Relaxed structures: I4/mcm Hf2Ge(112) on Fm-3m Rh(111)

1 cell of Hf2Ge(112) on 8 of Rh(111), with [11-1] along [10-1]; the film is strained by +0.5% and −0.1% in the plane and +0.1% along its normal. The learned potential PET-MAD placed the film on the substrate, for up to three pairs of terminations. DFT then relaxed up to 6 Å on each side of the interface, with the rest of the substrate held and the rest of the film rigid, and the same atoms of each slab alone.

The interface (12 Ge, 24 Hf and 48 Rh atoms), relaxed in r2SCAN+rVV10:
84
Lattice="5.3662 0 0 0 9.2946 0 0 0 38.4" pbc="T T F"
Rh 1.344 0.774 6.678
Rh 4.027 0.774 6.678
Rh 0.002 3.098 6.678
Rh 2.685 3.098 6.678
Rh 1.344 5.421 6.678
Rh 4.027 5.421 6.678
Rh 0.002 7.745 6.678
Rh 2.685 7.745 6.678
Rh 0.001 1.547 8.817
Rh 2.684 1.547 8.817
Rh 1.342 3.871 8.817
Rh 4.026 3.871 8.817
Rh 0.001 6.194 8.817
Rh 2.684 6.194 8.817
Rh 1.342 8.518 8.817
Rh 4.026 8.518 8.817
Rh 0.006 0.005 10.98
Rh 2.689 0.005 10.98
Rh 1.347 2.328 10.98
Rh 4.031 2.328 10.98
Rh 0.006 4.652 10.98
Rh 2.689 4.652 10.98
Rh 1.347 6.976 10.98
Rh 4.031 6.976 10.98
Rh 1.351 0.789 13.158
Rh 4.03 0.786 13.164
Rh 0.011 3.116 13.171
Rh 2.69 3.118 13.188
Rh 1.35 5.422 13.188
Rh 4.034 5.422 13.184
Rh 0.001 7.74 13.161
Rh 2.696 7.743 13.155
Rh 0.008 1.57 15.295
Rh 2.691 1.579 15.341
Rh 1.348 8.497 15.274
Rh 4.025 8.527 15.327
Rh 1.328 3.898 15.402
Rh 4.047 3.911 15.379
Rh 0.013 6.179 15.38
Rh 2.685 6.219 15.359
Rh 0.085 0.061 17.454
Rh 2.591 0.059 17.471
Rh 4.029 2.36 17.542
Rh 1.354 2.375 17.582
Rh 2.704 4.651 17.57
Rh 1.351 7.011 17.593
Rh 4.047 6.994 17.551
Rh 0.011 4.66 18.677
Hf 3.997 9.265 19.446
Ge 0.018 2.317 19.692
Ge 0.022 6.954 19.716
Hf 2.742 3.127 19.792
Hf 2.741 6.145 19.758
Hf 1.419 9.29 20.491
Hf 5.337 4.638 21.34
Hf 4.073 1.462 22.142
Ge 1.385 2.317 22.117
Ge 1.39 6.961 22.112
Hf 4.074 7.814 22.146
Hf 2.812 4.639 22.827
Hf 1.261 9.287 23.71
Ge 2.673 2.315 24.41
Hf 5.355 3.191 24.405
Hf 5.359 6.087 24.412
Ge 2.675 6.963 24.407
Hf 4.097 9.286 25.117
Hf 2.551 4.639 25.99
Hf 1.293 1.44 26.703
Ge 3.975 2.316 26.698
Ge 3.973 6.962 26.7
Hf 1.288 7.838 26.695
Hf 0.021 4.64 27.36
Hf 3.846 9.287 28.338
Ge 5.304 2.297 28.971
Hf 2.597 3.192 28.98
Hf 2.598 6.086 28.982
Ge 5.306 6.982 28.97
Hf 1.315 9.286 29.872
Hf 5.072 4.641 30.443
Hf 3.825 1.565 31.18
Hf 3.824 7.705 31.18
Ge 1.167 2.31 31.411
Ge 1.169 6.966 31.418
Hf 2.461 4.639 31.747

The strained slab of I4/mcm Hf2Ge(112) alone (12 Ge and 24 Hf atoms), relaxed in r2SCAN+rVV10:
36
Lattice="5.3662 0 0 0 9.2946 0 0 0 25.6" pbc="T T F"
Hf 4.082 0.046 6.641
Ge 0.056 2.387 6.829
Ge 0.057 7 6.83
Hf 2.745 3.124 7.175
Hf 2.745 6.261 7.176
Hf 1.469 0.046 7.858
Hf 5.362 4.693 8.476
Hf 4.04 1.499 9.355
Ge 1.343 2.375 9.393
Ge 1.342 7.012 9.394
Hf 4.04 7.888 9.354
Hf 2.819 4.694 10.002
Hf 1.275 0.047 10.983
Ge 2.682 2.37 11.659
Hf 5.364 3.246 11.654
Hf 0.002 6.142 11.661
Ge 2.684 7.018 11.656
Hf 4.106 0.046 12.366
Hf 2.56 4.694 13.239
Ge 3.984 2.371 13.947
Ge 3.982 7.017 13.949
Hf 1.298 7.894 13.944
Hf 1.302 1.495 13.951
Hf 0.03 4.695 14.609
Hf 3.855 0.048 15.587
Ge 5.313 2.352 16.22
Hf 2.606 3.247 16.229
Hf 2.607 6.141 16.231
Ge 5.315 7.037 16.219
Hf 1.324 0.047 17.121
Hf 5.082 4.696 17.692
Hf 3.834 1.62 18.429
Hf 3.833 7.76 18.429
Ge 1.176 2.365 18.66
Ge 1.179 7.021 18.666
Hf 2.47 4.694 18.996

The interface (12 Ge, 24 Hf and 48 Rh atoms), relaxed in r2SCAN+rVV10:
84
Lattice="5.3662 0 0 0 9.2946 0 0 0 40.32" pbc="T T F"
Rh 1.344 0.774 7.304
Rh 4.027 0.774 7.304
Rh 0.002 3.098 7.304
Rh 2.685 3.098 7.304
Rh 1.344 5.421 7.304
Rh 4.027 5.421 7.304
Rh 0.002 7.745 7.304
Rh 2.685 7.745 7.304
Rh 0.001 1.547 9.443
Rh 2.684 1.547 9.443
Rh 1.342 3.871 9.443
Rh 4.026 3.871 9.443
Rh 0.001 6.194 9.443
Rh 2.684 6.194 9.443
Rh 1.342 8.518 9.443
Rh 4.026 8.518 9.443
Rh 0.006 0.005 11.606
Rh 2.689 0.005 11.606
Rh 1.347 2.328 11.606
Rh 4.031 2.328 11.606
Rh 0.006 4.652 11.606
Rh 2.689 4.652 11.606
Rh 1.347 6.976 11.606
Rh 4.031 6.976 11.606
Rh 1.352 0.778 13.804
Rh 4.04 0.775 13.805
Rh 0.01 3.096 13.794
Rh 2.689 3.097 13.792
Rh 1.346 5.42 13.801
Rh 4.029 5.419 13.79
Rh 0.005 7.737 13.79
Rh 2.691 7.745 13.785
Rh 4.034 3.859 15.93
Rh 1.335 8.522 15.932
Rh 0.029 1.56 16.015
Rh 2.702 1.554 15.976
Rh 1.342 3.865 15.984
Rh 2.705 6.217 15.967
Rh 5.344 6.199 15.995
Rh 4.038 8.486 15.965
Rh 2.695 4.689 18.078
Rh 1.353 6.947 18.122
Rh 2.701 9.273 18.065
Rh 5.361 0.002 18.182
Rh 0.014 4.648 18.195
Rh 1.4 2.336 18.336
Rh 4.036 2.328 18.299
Rh 4.034 6.978 19.125
Ge 3.855 0.395 20.145
Ge 3.851 4.209 20.144
Hf 1.379 8.468 20.232
Hf 1.384 5.436 20.287
Hf 0.429 2.312 20.713
Hf 4.022 6.951 21.669
Ge 0.06 0.028 22.503
Ge 0.049 4.571 22.515
Hf 2.756 0.847 22.626
Hf 2.75 3.756 22.63
Hf 1.492 6.945 23.228
Hf 5.328 2.297 24.129
Ge 1.349 4.635 24.831
Hf 4.042 5.496 24.815
Hf 4.042 8.395 24.806
Ge 1.35 9.254 24.825
Hf 2.788 2.297 25.537
Hf 1.241 6.944 26.41
Hf 5.345 0.849 27.115
Hf 5.35 3.745 27.122
Ge 2.665 4.621 27.117
Ge 2.664 9.267 27.12
Hf 4.077 6.945 27.784
Hf 2.535 2.299 28.692
Ge 3.975 4.604 29.394
Hf 1.277 5.498 29.426
Hf 1.279 8.39 29.43
Ge 3.976 9.287 29.39
Hf 0.025 2.298 30.164
Hf 3.829 6.948 30.866
Hf 2.516 0.839 31.619
Hf 2.517 3.756 31.625
Ge 5.22 4.676 31.901
Ge 5.221 9.213 31.909
Hf 1.273 6.942 32.19
Hf 5.239 2.302 33.064

The strained slab of I4/mcm Hf2Ge(112) alone (12 Ge and 24 Hf atoms), relaxed in r2SCAN+rVV10:
36
Lattice="5.3662 0 0 0 9.2946 0 0 0 25.92" pbc="T T F"
Ge 4.248 4.52 6.495
Ge 4.247 9.233 6.495
Hf 1.549 5.385 6.71
Hf 1.548 8.366 6.711
Hf 0.248 2.229 7.345
Hf 4.072 6.877 8.056
Hf 2.765 0.776 8.874
Hf 2.765 3.682 8.875
Ge 0.054 4.56 8.851
Ge 0.054 9.194 8.852
Hf 1.513 6.877 9.522
Hf 5.335 2.229 10.414
Ge 1.398 4.559 11.159
Hf 4.087 5.433 11.154
Hf 4.086 8.32 11.155
Ge 1.398 9.194 11.158
Hf 2.817 2.229 11.87
Hf 1.271 6.877 12.743
Hf 0.009 0.782 13.447
Ge 2.695 4.554 13.45
Hf 0.013 3.678 13.455
Ge 2.693 9.2 13.453
Hf 4.107 6.878 14.117
Hf 2.564 2.231 15.024
Ge 4.004 4.536 15.727
Ge 4.006 9.219 15.723
Hf 1.306 5.431 15.758
Hf 1.308 8.323 15.762
Hf 0.054 2.231 16.496
Hf 3.858 6.88 17.199
Hf 2.546 0.771 17.952
Hf 2.547 3.689 17.958
Ge 5.25 4.609 18.233
Ge 5.25 9.145 18.241
Hf 1.302 6.875 18.522
Hf 5.268 2.235 19.397

The interface (12 Ge, 24 Hf and 48 Rh atoms), relaxed in r2SCAN+rVV10:
84
Lattice="5.3662 0 0 0 9.2946 0 0 0 38.4" pbc="T T F"
Rh 1.344 0.774 6.629
Rh 4.027 0.774 6.629
Rh 0.002 3.098 6.629
Rh 2.685 3.098 6.629
Rh 1.344 5.421 6.629
Rh 4.027 5.421 6.629
Rh 0.002 7.745 6.629
Rh 2.685 7.745 6.629
Rh 0.001 1.547 8.768
Rh 2.684 1.547 8.768
Rh 1.342 3.871 8.768
Rh 4.026 3.871 8.768
Rh 0.001 6.194 8.768
Rh 2.684 6.194 8.768
Rh 1.342 8.518 8.768
Rh 4.026 8.518 8.768
Rh 0.006 0.005 10.931
Rh 2.689 0.005 10.931
Rh 1.347 2.328 10.931
Rh 4.031 2.328 10.931
Rh 0.006 4.652 10.931
Rh 2.689 4.652 10.931
Rh 1.347 6.976 10.931
Rh 4.031 6.976 10.931
Rh 1.346 0.747 13.069
Rh 4.031 0.768 13.106
Rh 0.012 3.103 13.133
Rh 2.682 3.107 13.128
Rh 1.355 5.421 13.145
Rh 4.023 5.452 13.102
Rh 0.005 7.749 13.142
Rh 2.684 7.746 13.148
Rh 0.081 1.478 15.211
Rh 2.615 1.49 15.2
Rh 4.027 3.978 15.216
Rh 0.002 6.18 15.284
Rh 4.025 8.515 15.348
Rh 1.342 3.88 15.442
Rh 2.681 6.201 15.363
Rh 1.344 8.517 15.403
Rh 4.03 2.312 16.995
Rh 1.254 6.988 17.546
Rh 4.09 7.002 17.495
Rh 5.36 4.629 17.738
Rh 2.692 0.014 17.802
Rh 5.362 0.041 17.788
Rh 1.355 2.332 17.846
Rh 2.706 4.642 17.78
Hf 4.051 2.337 19.234
Hf 2.636 6.971 19.608
Hf 1.395 0.76 20.103
Hf 1.39 3.913 20.081
Ge 4.093 4.795 20.112
Ge 4.091 9.164 20.101
Hf 0.141 6.98 21
Hf 4.025 2.33 21.968
Ge 0.08 4.665 22.537
Hf 2.746 5.532 22.545
Hf 2.748 8.422 22.543
Ge 0.081 9.291 22.537
Hf 1.484 2.332 23.28
Hf 5.312 6.978 24.131
Ge 1.364 0.006 24.84
Hf 4.045 0.883 24.835
Hf 4.05 3.779 24.843
Ge 1.365 4.655 24.838
Hf 2.788 6.978 25.547
Hf 1.242 2.331 26.421
Ge 2.66 0.002 27.115
Ge 2.657 4.66 27.118
Hf 5.335 5.536 27.104
Hf 5.339 8.417 27.11
Hf 4.089 2.333 27.842
Hf 2.532 6.98 28.738
Hf 1.281 0.877 29.39
Hf 1.284 3.782 29.396
Ge 3.986 4.672 29.415
Ge 3.986 9.285 29.416
Hf 0 6.98 30.251
Hf 3.94 2.335 30.925
Hf 2.463 5.482 31.562
Hf 2.467 8.464 31.559
Ge 5.166 0.017 31.756
Ge 5.162 4.647 31.76

The strained slab of I4/mcm Hf2Ge(112) alone (12 Ge and 24 Hf atoms), relaxed in r2SCAN+rVV10:
36
Lattice="5.3662 0 0 0 9.2946 0 0 0 25.92" pbc="T T F"
Hf 4.201 2.321 6.498
Hf 2.646 6.968 7.41
Ge 4.061 4.711 7.595
Ge 4.061 9.226 7.596
Hf 1.415 0.878 7.949
Hf 1.415 3.763 7.95
Hf 0.081 6.968 8.712
Hf 3.964 2.321 9.4
Hf 2.714 5.514 10.126
Hf 2.714 8.422 10.127
Ge 0.017 0.018 10.183
Ge 0.016 4.623 10.184
Hf 1.466 2.321 10.887
Hf 5.301 6.968 11.781
Hf 4.023 0.873 12.467
Hf 4.028 3.769 12.475
Ge 1.343 4.646 12.47
Ge 1.341 9.292 12.473
Hf 2.765 6.968 13.18
Hf 1.219 2.322 14.053
Hf 5.312 5.526 14.737
Hf 5.316 8.407 14.743
Ge 2.637 9.287 14.748
Ge 2.635 4.651 14.751
Hf 4.066 2.323 15.475
Hf 2.509 6.97 16.371
Hf 1.259 0.867 17.023
Hf 1.262 3.773 17.028
Ge 3.964 4.663 17.047
Ge 3.963 9.275 17.048
Hf 5.344 6.97 17.884
Hf 3.917 2.325 18.558
Hf 2.441 5.473 19.195
Hf 2.445 8.455 19.192
Ge 5.143 0.007 19.389
Ge 5.139 4.638 19.393
